Relaxed structures from a DFT study of S substituting for Ni at the Σ3 (111)[1-10] symmetric tilt grain boundary in fluorite NiSi2

They can include metastable forms and reference structures, such as a clean host or a free molecule. Learned potentials proposed many of the starting structures, and made any amorphous part.

A periodic cell (Ni69SSi140), relaxed in r2SCAN with the first 14 atoms held:
210
Lattice="9.5214 -3.2983 0 7.6171 6.5966 0 0 0 32.7343" pbc="T T T"
Si 1.904 0 1.201
Si 5.713 0 1.201
Si 9.521 0 1.201
Si 3.809 3.298 1.201
Si 7.617 3.298 1.201
Si 11.426 3.298 1.201
Si 15.234 3.298 1.201
Si 1.904 0 31.534
Si 5.713 0 31.534
Si 9.521 0 31.534
Si 3.809 3.298 31.534
Si 7.617 3.298 31.534
Si 11.426 3.298 31.534
Si 15.234 3.298 31.534
Ni 3.808 -1.099 2.078
Ni 7.616 -1.098 2.077
Ni 11.425 -1.096 2.079
Ni 5.714 2.2 2.079
Ni 9.521 2.201 2.07
Ni 13.331 2.199 2.075
Ni 7.617 5.5 2.076
Si 3.809 1.101 2.646
Si 9.521 -2.196 2.652
Si 7.62 1.101 2.652
Si 11.425 1.104 2.651
Si 5.714 4.4 2.651
Si 9.521 4.398 2.651
Si 13.33 4.399 2.651
Si 3.807 -1.106 4.306
Si 7.614 -1.106 4.304
Si 11.426 -1.101 4.307
Si 5.717 2.192 4.307
Si 9.521 2.193 4.298
Si 13.332 2.191 4.303
Si 7.62 5.495 4.303
Ni 9.52 -2.199 5.103
Ni 3.81 1.095 5.098
Ni 7.625 1.093 5.104
Ni 11.423 1.101 5.103
Ni 5.72 4.393 5.101
Ni 9.52 4.387 5.101
Ni 13.328 4.387 5.102
Si 1.903 -0.008 5.814
Si 5.716 -0.007 5.813
Si 9.525 -0.004 5.833
Si 3.809 3.296 5.813
Si 7.618 3.29 5.831
Si 11.424 3.295 5.833
Si 15.234 3.293 5.825
Si 9.521 -2.206 7.406
Si 3.81 1.09 7.4
Si 7.627 1.087 7.407
Si 11.424 1.1 7.406
Si 5.717 4.389 7.404
Si 9.515 4.381 7.405
Si 13.329 4.386 7.405
Ni 1.901 -0.018 8.147
Ni 5.725 -0.011 8.148
Ni 13.328 0.001 8.146
Ni 9.535 -0.01 8.191
Ni 7.613 3.279 8.188
Ni 11.422 3.3 8.192
Ni 15.236 3.289 8.175
Si 3.815 -1.086 8.939
Si 7.621 -1.106 8.937
Si 11.446 -1.123 8.937
Si 5.695 2.182 8.934
Si 13.33 2.188 8.938
Si 7.622 5.485 8.936
Si 9.524 2.189 8.956
Si 1.892 -0.023 10.494
Si 5.73 -0.019 10.494
Si 9.542 -0.011 10.529
Si 13.329 0.004 10.492
Si 7.608 3.268 10.527
Si 11.415 3.303 10.53
Si 15.234 3.286 10.514
Ni 3.812 -1.07 11.239
Ni 7.644 -1.115 11.244
Ni 11.46 -1.134 11.236
Ni 5.677 2.168 11.23
Ni 13.319 2.211 11.244
Ni 7.601 5.463 11.243
Ni 9.521 2.187 11.281
Si 9.538 -2.223 12.028
Si 7.603 1.091 12.042
Si 11.429 1.073 12.042
Si 5.694 4.376 12.029
Si 9.53 4.395 12.043
Si 13.333 4.405 12.03
Si 3.812 1.088 12.364
Si 3.811 -1.103 13.606
Si 11.431 -1.125 13.602
Si 5.698 2.181 13.6
Si 7.672 -1.122 13.662
Si 9.518 2.183 13.729
Si 13.304 2.236 13.661
Si 7.58 5.434 13.662
Ni 9.582 -2.244 14.281
Ni 11.43 1.026 14.292
Ni 7.561 1.107 14.291
Ni 5.653 4.342 14.281
Ni 9.565 4.416 14.292
Ni 13.323 4.451 14.283
Si 1.809 -0.085 15.249
Si 9.475 -0.017 15.174
Si 11.448 3.245 15.175
Si 7.634 3.323 15.175
Si 15.233 3.282 15.168
Si 5.825 -0.064 15.255
Si 13.314 0.11 15.255
S 3.809 1.087 15.934
Si 1.765 -0.099 17.646
Si 5.853 -0.099 17.647
Si 9.501 -0.011 17.588
Si 13.329 0.146 17.648
Si 7.633 3.296 17.589
Si 11.431 3.26 17.588
Si 15.235 3.28 17.575
Ni 3.809 1.082 18.218
Ni 9.509 -2.217 18.487
Ni 7.626 1.09 18.488
Ni 11.412 1.085 18.488
Ni 5.718 4.39 18.489
Ni 9.524 4.367 18.487
Ni 13.337 4.368 18.488
Si 3.811 -1.119 19.033
Si 11.423 -1.121 19.035
Si 5.711 2.183 19.035
Si 7.636 -1.127 19.104
Si 9.52 2.18 19.072
Si 13.327 2.201 19.105
Si 7.599 5.466 19.104
Si 3.81 1.085 20.56
Si 9.524 -2.22 20.72
Si 7.624 1.085 20.717
Si 11.426 1.089 20.717
Si 5.709 4.385 20.721
Si 9.521 4.379 20.716
Si 13.337 4.387 20.72
Ni 3.812 -1.077 21.45
Ni 7.624 -1.111 21.513
Ni 11.459 -1.134 21.451
Ni 5.682 2.166 21.451
Ni 9.523 2.184 21.509
Ni 13.327 2.187 21.514
Ni 7.619 5.477 21.512
Si 1.909 -0.016 22.227
Si 5.715 -0.011 22.227
Si 9.545 -0.021 22.215
Si 3.808 3.283 22.227
Si 7.603 3.27 22.215
Si 11.424 3.306 22.215
Si 15.237 3.284 22.241
Si 3.812 -1.093 23.779
Si 7.62 -1.11 23.815
Si 11.443 -1.121 23.78
Si 5.698 2.179 23.78
Si 9.523 2.188 23.81
Si 13.331 2.187 23.815
Si 7.62 5.485 23.815
Ni 1.907 -0.013 24.57
Ni 5.714 -0.01 24.57
Ni 9.539 -0.02 24.552
Ni 3.807 3.286 24.57
Ni 7.602 3.277 24.552
Ni 11.426 3.306 24.552
Ni 15.235 3.287 24.578
Si 9.525 -2.212 25.336
Si 3.808 1.088 25.336
Si 7.625 1.081 25.325
Si 11.428 1.099 25.325
Si 5.709 4.385 25.336
Si 9.511 4.384 25.324
Si 13.329 4.391 25.336
Si 1.903 -0.007 26.916
Si 5.71 -0.008 26.916
Si 9.524 -0.01 26.907
Si 3.807 3.29 26.916
Si 7.611 3.288 26.907
Si 11.424 3.295 26.907
Si 15.232 3.291 26.921
Ni 9.521 -2.205 27.638
Ni 3.807 1.092 27.64
Ni 7.62 1.089 27.627
Ni 11.424 1.098 27.626
Ni 5.711 4.389 27.639
Ni 9.515 4.388 27.626
Ni 13.327 4.391 27.639
Si 3.803 -1.108 28.43
Si 7.616 -1.106 28.433
Si 11.424 -1.102 28.43
Si 5.714 2.189 28.43
Si 9.519 2.192 28.43
Si 13.327 2.192 28.432
Si 7.615 5.49 28.432
Si 9.521 -2.197 30.086
Si 3.808 1.101 30.09
Si 7.619 1.1 30.081
Si 11.425 1.103 30.082
Si 5.713 4.398 30.087
Si 9.52 4.398 30.082
Si 13.329 4.399 30.087
Ni 3.806 -1.099 30.658
Ni 7.616 -1.098 30.66
Ni 11.425 -1.096 30.658
Ni 5.714 2.198 30.658
Ni 9.521 2.2 30.657
Ni 13.329 2.199 30.66
Ni 7.617 5.498 30.66

A slab (Ni69SSi140), relaxed in r2SCAN with the first 14 atoms held:
210
Lattice="9.5214 -3.2983 0 7.6171 6.5966 0 0 0 43.03" pbc="T T F"
Si 1.901 0.006 20.323
Si 5.709 0.006 20.323
Si 9.518 0.006 20.323
Si 13.326 0.006 20.323
Si 7.613 3.304 20.323
Si 11.422 3.304 20.323
Si 15.231 3.304 20.323
Si 1.901 0.006 22.709
Si 5.709 0.006 22.709
Si 9.518 0.006 22.709
Si 13.326 0.006 22.709
Si 7.613 3.304 22.709
Si 11.422 3.304 22.709
Si 15.231 3.304 22.709
Si 1.92 0.016 6.49
Si 5.728 0.016 6.49
Si 9.537 0.015 6.49
Si 13.345 0.015 6.49
Si 7.633 3.314 6.49
Si 11.441 3.314 6.49
Si 15.25 3.314 6.489
Ni 9.535 -2.182 7.196
Ni 3.823 1.116 7.197
Ni 7.631 1.116 7.197
Ni 11.44 1.116 7.196
Ni 5.727 4.414 7.196
Ni 9.535 4.414 7.197
Ni 13.344 4.414 7.197
Si 3.823 -1.082 7.888
Si 7.632 -1.082 7.888
Si 11.44 -1.082 7.888
Si 5.727 2.216 7.888
Si 9.536 2.216 7.888
Si 13.344 2.216 7.888
Si 7.631 5.514 7.888
Si 9.533 -2.186 9.477
Si 3.82 1.112 9.477
Si 7.629 1.112 9.477
Si 11.437 1.112 9.477
Si 5.725 4.41 9.477
Si 9.533 4.41 9.477
Si 13.342 4.41 9.477
Ni 3.82 -1.087 10.259
Ni 7.629 -1.087 10.259
Ni 11.437 -1.087 10.259
Ni 5.724 2.211 10.259
Ni 9.533 2.211 10.259
Ni 13.341 2.211 10.259
Ni 7.629 5.51 10.259
Si 1.915 0.012 11.029
Si 5.723 0.012 11.029
Si 9.532 0.012 11.029
Si 13.34 0.012 11.029
Si 7.628 3.31 11.029
Si 11.436 3.31 11.029
Si 15.245 3.31 11.029
Si 3.813 -1.09 12.582
Si 7.622 -1.09 12.582
Si 11.43 -1.089 12.582
Si 5.718 2.209 12.582
Si 9.526 2.209 12.582
Si 13.335 2.209 12.582
Si 7.622 5.507 12.582
Ni 1.909 0.011 13.36
Ni 5.718 0.011 13.36
Ni 9.526 0.011 13.361
Ni 13.335 0.011 13.36
Ni 7.622 3.309 13.36
Ni 11.431 3.309 13.36
Ni 15.239 3.309 13.36
Si 9.525 -2.188 14.131
Si 3.812 1.11 14.13
Si 7.621 1.11 14.131
Si 11.43 1.11 14.131
Si 5.717 4.409 14.131
Si 9.525 4.409 14.131
Si 13.334 4.408 14.131
Si 1.903 0.008 15.705
Si 5.711 0.008 15.705
Si 9.52 0.008 15.705
Si 13.328 0.008 15.705
Si 7.615 3.306 15.705
Si 11.424 3.306 15.706
Si 15.233 3.306 15.705
Ni 9.519 -2.191 16.434
Ni 3.806 1.107 16.433
Ni 7.615 1.107 16.433
Ni 11.423 1.107 16.434
Ni 5.71 4.405 16.434
Ni 9.519 4.405 16.433
Ni 13.328 4.405 16.434
Si 3.807 -1.091 17.224
Si 7.615 -1.091 17.224
Si 11.424 -1.091 17.223
Si 5.711 2.207 17.224
Si 9.519 2.207 17.223
Si 13.328 2.207 17.224
Si 7.615 5.506 17.224
Si 9.518 -2.196 18.884
Si 3.805 1.103 18.884
Si 7.614 1.103 18.884
Si 11.422 1.103 18.884
Si 5.71 4.401 18.884
Si 9.518 4.401 18.884
Si 13.327 4.401 18.884
Ni 3.806 -1.096 19.449
Ni 7.614 -1.095 19.45
Ni 11.423 -1.096 19.449
Ni 5.71 2.203 19.449
Ni 9.518 2.203 19.449
Ni 13.327 2.203 19.449
Ni 7.614 5.501 19.45
Ni 3.805 -1.096 23.584
Ni 7.614 -1.096 23.583
Ni 11.422 -1.095 23.583
Ni 5.71 2.202 23.584
Ni 9.518 2.203 23.579
Ni 13.327 2.203 23.584
Ni 7.614 5.501 23.583
Si 9.518 -2.196 24.149
Si 3.805 1.103 24.149
Si 7.615 1.102 24.148
Si 11.422 1.104 24.149
Si 5.71 4.401 24.149
Si 9.518 4.4 24.149
Si 13.327 4.401 24.15
Si 3.805 -1.091 25.81
Si 7.612 -1.09 25.809
Si 11.422 -1.088 25.81
Si 5.712 2.208 25.81
Si 9.519 2.209 25.806
Si 13.33 2.207 25.81
Si 7.615 5.509 25.809
Ni 9.517 -2.186 26.6
Ni 3.805 1.108 26.597
Ni 7.617 1.107 26.597
Ni 11.423 1.111 26.598
Ni 5.714 4.405 26.601
Ni 9.517 4.405 26.598
Ni 13.324 4.404 26.601
Si 1.901 0.008 27.324
Si 5.712 0.009 27.324
Si 9.521 0.011 27.332
Si 13.327 0.011 27.324
Si 7.616 3.304 27.332
Si 11.421 3.308 27.332
Si 15.232 3.307 27.326
Si 9.521 -2.183 28.903
Si 3.81 1.112 28.9
Si 7.625 1.109 28.902
Si 11.428 1.118 28.902
Si 5.719 4.411 28.904
Si 9.518 4.407 28.902
Si 13.33 4.407 28.904
Ni 1.901 0.008 29.663
Ni 5.72 0.012 29.664
Ni 9.533 0.016 29.681
Ni 13.331 0.018 29.665
Ni 7.62 3.301 29.683
Ni 11.421 3.316 29.682
Ni 15.236 3.311 29.67
Si 3.812 -1.078 30.451
Si 7.625 -1.087 30.451
Si 11.436 -1.095 30.451
Si 5.706 2.206 30.452
Si 9.524 2.209 30.474
Si 13.329 2.215 30.451
Si 7.617 5.503 30.451
Si 1.901 0.003 31.994
Si 5.731 0.008 31.995
Si 9.541 0.012 32.016
Si 13.333 0.025 31.996
Si 7.616 3.298 32.017
Si 11.424 3.322 32.016
Si 15.239 3.311 32.002
Ni 3.819 -1.065 32.768
Ni 7.647 -1.092 32.766
Ni 11.45 -1.101 32.77
Ni 5.698 2.202 32.772
Ni 9.528 2.21 32.809
Ni 13.33 2.234 32.766
Ni 7.606 5.493 32.766
Si 9.533 -2.2 33.56
Si 7.615 1.109 33.569
Si 11.439 1.105 33.569
Si 5.704 4.412 33.561
Si 9.531 4.419 33.568
Si 13.346 4.423 33.559
Si 3.814 1.111 33.688
Si 11.477 -1.115 35.092
Si 3.82 -1.025 35.091
Si 5.671 2.191 35.093
Si 7.677 -1.085 35.153
Si 9.529 2.216 35.193
Si 13.311 2.263 35.154
Si 7.595 5.468 35.153
Ni 13.337 4.487 35.85
Ni 9.589 -2.221 35.85
Ni 7.575 1.134 35.858
Ni 11.441 1.062 35.857
Ni 5.655 4.38 35.851
Ni 9.569 4.448 35.856
Si 2.092 0.103 36.491
Si 5.553 0.129 36.493
Si 3.801 3.103 36.488
Si 9.492 0.003 36.598
Si 11.46 3.287 36.599
Si 15.241 3.313 36.586
Si 7.633 3.35 36.599
S 3.816 1.113 37.738
